Relaxed surfaces of RbLaNb2O7 (Imma)

Miller indices refer to the conventional cell with roughly a = 5.5 Å, b = 22.1 Å, c = 5.5 Å. A slab's termination, or an adsorbate's site, needn't be the most stable one. Unless it was free, the lattice is the bulk crystal's, which may come from another functional.

A (211) slab (10 La, 20 Nb, 70 O and 10 Rb atoms), relaxed in r2SCAN with the first 43 atoms held:
110
Lattice="11.7678 0 0 -3.8645 11.7018 0 0 0 28.5561" pbc="T T F"
O 6.195 1.35 12.022
O 4.263 7.201 12.022
O -1.71 6.918 12.124
Nb -0.115 7.675 12.208
O 1.964 8.697 12.302
La 3.957 2.623 12.416
Nb 4.21 9.104 12.711
O 1.362 3.641 12.829
O -0.57 9.492 12.829
O 5.92 9.437 13.011
Rb 9.215 4.291 13.058
O -3.121 10.846 13.105
O 5.3 4.941 13.287
O 3.368 10.792 13.287
Nb -1.412 11.18 13.405
La 2.706 5.959 13.7
O 0.834 11.587 13.814
Nb 6.778 0.907 13.909
O 8.372 1.664 13.993
O 2.4 1.381 14.094
O 0.468 7.231 14.094
Rb 7.93 7.753 14.278
O 5.557 2.423 14.462
O 3.624 8.274 14.462
O -0.416 2.139 14.563
Nb 1.179 2.897 14.647
O 3.258 3.919 14.742
La 1.386 9.547 14.856
Nb 5.504 4.325 15.151
O 0.724 4.713 15.269
O -1.208 10.564 15.269
O 7.214 4.659 15.451
O -1.827 6.068 15.545
Rb 6.645 11.215 15.498
O 6.594 0.163 15.727
O 4.662 6.014 15.727
Nb -0.118 6.402 15.845
La 4 1.181 16.14
O 2.128 6.808 16.254
Nb 4.207 7.83 16.348
O 5.802 8.588 16.432
O 1.762 2.453 16.534
O -0.17 8.304 16.534
O 0.087 8.304 7.353
O 2.568 1.825 8.053
Rb 10.732 1.68 8.181
O 6.187 2.954 8.404
O 3.138 8.958 8.414
O 5.549 10.89 8.384
Nb -0.706 8.937 8.762
La 3.921 3.664 8.872
O -2.37 8.29 8.858
Nb 3.982 10.431 9.078
O -0.386 10.838 9.238
O 1.86 5.123 9.288
O 6.627 0.137 9.502
Nb 2.464 0.819 9.575
Rb 8.984 5.571 9.554
O 4.742 6.008 9.568
O 0.763 0.242 9.71
Nb 6.635 2.157 9.982
La 2.691 7.232 10.016
O 4.423 1.734 10.118
O 8.413 2.343 10.168
O 0.271 8.278 10.334
Rb 7.459 9.362 10.434
O 2.052 2.604 10.544
O -0.559 3.93 10.602
O 4.217 9.716 10.825
O 5.912 3.809 10.921
Nb 1.179 4.277 10.863
Nb 5.441 5.648 11.301
La 1.237 10.908 11.283
O 7.024 6.469 11.437
O 3.376 4.735 11.547
O 2.991 0.263 11.723
Rb 10.727 1.169 11.788
O 1.083 6.136 11.775
Rb 9.277 2.706 16.523
O 4.867 3.502 17.032
La 2.666 4.764 17.021
O 3.047 9.351 16.957
Nb -1.346 9.846 17.087
O 0.75 10.873 17.139
O -3.005 9.248 17.157
O 2.313 0.096 17.731
Nb 2.857 11.191 17.65
O 0.016 5.905 17.801
O 8.375 0.03 17.948
Rb 8.565 6.352 18.14
O 3.822 6.984 18.25
Nb 1.289 1.678 18.45
O 7.485 3.663 18.436
O -0.363 1.095 18.497
La 1.433 8.175 18.545
O 5.589 1.296 18.581
Nb 5.828 3.201 18.648
O 1.303 3.653 18.918
O -0.669 9.416 18.934
Rb 6.597 10.038 19.031
O 2.198 10.35 19.293
Nb 0.17 5.119 19.529
O 6.456 7.238 19.647
La 0.064 11.427 19.624
O 4.96 4.432 19.785
Nb 4.866 6.474 19.843
O 2.258 1.31 19.996
O -1.439 4.871 20.157
O 1.087 6.542 20.223
O 4.106 7.188 21.224

A (141) slab (8 La, 16 Nb, 56 O and 8 Rb atoms), relaxed in r2SCAN with the first 36 atoms held:
88
Lattice="7.7779 0 0 3.835 13.5591 0 0 0 28.2602" pbc="T T F"
O 7.764 7.034 11.904
O 2.149 0.014 11.967
O 3.875 7.373 12.141
Nb 9.691 7.551 12.245
Nb 5.838 7.531 12.273
La 3.837 4.578 12.495
Rb 3.862 11.328 12.537
Rb 7.751 11.328 12.537
La 7.83 4.519 12.579
Nb 1.976 1.546 12.83
Nb 5.829 1.567 12.801
O 7.791 1.725 12.933
O 9.517 9.084 13.107
O 3.902 2.064 13.171
O 6.011 8.866 13.419
O 5.833 5.919 13.497
O 1.944 6.258 13.734
O 1.723 3.567 13.939
O 6.081 3.3 14.321
O 5.86 0.609 14.526
O 1.971 0.948 14.764
O 5.629 11.56 14.841
O 3.902 4.803 15.089
O 9.9 11.342 15.153
O 7.791 5.142 15.327
Nb 5.829 5.321 15.43
Nb 1.976 5.3 15.459
La 7.753 2.348 15.681
Rb 3.889 9.098 15.723
Rb 7.778 9.098 15.723
La 3.968 2.289 15.765
Nb 5.802 12.895 15.987
Nb 9.727 12.875 16.016
O 7.764 13.053 16.119
O 5.656 6.853 16.293
O 3.875 13.392 16.356
O 5.83 7.805 8.133
O 5.896 5.007 8.266
O 1.889 5.414 8.476
O 3.671 9.313 8.529
O 1.838 2.351 8.595
O 7.961 9.5 8.558
O 5.667 11.317 8.738
O 5.897 2.045 8.795
Nb 5.955 9.557 8.933
La 4.002 6.501 9.098
La 7.607 6.489 9.235
Nb 9.768 9.653 9.257
Rb 3.738 0.279 9.39
Rb 0.08 0.142 9.456
Nb 5.839 3.636 9.55
Nb 1.929 3.807 9.585
O 3.91 4.035 9.83
O 7.75 4.157 10.031
O 9.689 8.059 10.26
O 9.864 11.071 10.298
O 5.655 6.076 10.673
O 5.913 9.01 10.708
O 2.093 5.491 11.222
O 1.995 2.814 11.367
O 5.815 3.2 11.589
O 5.655 0.225 11.653
O 2.15 6.642 16.607
O 1.99 3.667 16.671
O 5.81 4.053 16.893
O 5.712 1.376 17.038
O 2.15 0.791 17.587
O 5.727 11.416 17.553
O 9.554 9.355 17.963
O 9.728 12.367 18
O 7.833 2.71 18.229
O 3.895 2.832 18.43
Nb 5.875 3.06 18.675
Nb 1.966 3.231 18.71
Rb 7.724 6.725 18.804
Rb 4.067 6.588 18.87
La 0.197 0.378 19.025
Nb 9.649 10.774 19.003
La 3.803 0.366 19.162
Nb 5.685 10.87 19.327
O 1.908 4.822 19.465
O 5.973 9.109 19.523
O 5.967 4.516 19.666
O 3.679 10.926 19.702
O 7.969 11.113 19.731
O 5.916 1.453 19.784
O 1.909 1.86 19.994
O 5.81 12.622 20.127
